Relaxed structures: WSi2N4 on Bi2Te2Se

In the stack, the two sheets are strained by up to about 3% to share a cell.

The stack (Bi8N36Se4Si18Te8W9), relaxed in r2SCAN+rVV10:
83
Lattice="8.6306 0 0 -4.3153 7.4744 0 0 0 31.74" pbc="T T F"
Te 0 0 7.008
Te 4.315 0 7.008
Te -2.158 3.737 7.008
Te 2.158 3.737 7.008
Bi 0 2.491 8.761
Bi 4.315 2.491 8.761
Bi -2.158 6.228 8.761
Bi 2.158 6.228 8.76
Se 2.158 1.246 10.621
Se 6.472 1.246 10.621
Se 0 4.983 10.621
Se 4.315 4.982 10.621
Bi 0 0 12.485
Bi 4.315 0.001 12.484
Bi 2.158 3.737 12.484
Bi 6.472 3.737 12.484
Te 0 2.489 14.239
Te 4.315 2.491 14.239
Te -2.16 6.23 14.239
Te 2.16 6.23 14.237
N 1.749 1.001 17.762
N 4.626 0.999 17.765
N 7.502 1 17.763
N 0.311 3.494 17.769
N 3.186 3.493 17.765
N 6.064 3.492 17.763
N -1.127 5.983 17.768
N 1.748 5.983 17.773
N 4.625 5.983 17.763
Si 0.31 1.831 18.261
Si 3.187 1.831 18.261
Si 6.064 1.831 18.261
Si -1.128 4.322 18.264
Si 1.748 4.322 18.265
Si 4.625 4.322 18.261
Si -2.567 6.814 18.261
Si 0.31 6.814 18.265
Si 3.187 6.814 18.263
N 0.31 1.831 19.993
N 3.187 1.831 19.994
N 6.064 1.831 19.994
N -1.129 4.322 19.995
N 1.749 4.322 19.996
N 4.626 4.322 19.994
N -2.567 6.814 19.993
N 0.31 6.814 19.996
N 3.187 6.814 19.995
W 0.31 0.17 21.255
W 3.187 0.17 21.255
W 6.064 0.17 21.255
W -1.128 2.662 21.255
W 1.749 2.661 21.255
W 4.625 2.662 21.255
W -2.567 5.153 21.255
W 0.31 5.153 21.255
W 3.187 5.153 21.255
N 0.31 1.831 22.516
N 3.187 1.831 22.516
N 6.064 1.831 22.516
N -1.128 4.323 22.516
N 1.749 4.323 22.516
N 4.625 4.323 22.516
N -2.567 6.814 22.516
N 0.31 6.814 22.516
N 3.187 6.814 22.516
Si 0.31 1.831 24.249
Si 3.187 1.831 24.249
Si 6.064 1.831 24.249
Si -1.128 4.323 24.249
Si 1.748 4.323 24.249
Si 4.625 4.323 24.249
Si -2.567 6.814 24.249
Si 0.31 6.814 24.249
Si 3.187 6.814 24.249
N 1.748 1.001 24.747
N 4.625 1.001 24.747
N 7.502 1.001 24.747
N 0.31 3.492 24.747
N 3.187 3.492 24.747
N 6.064 3.492 24.747
N -1.129 5.983 24.747
N 1.748 5.983 24.747
N 4.625 5.983 24.747
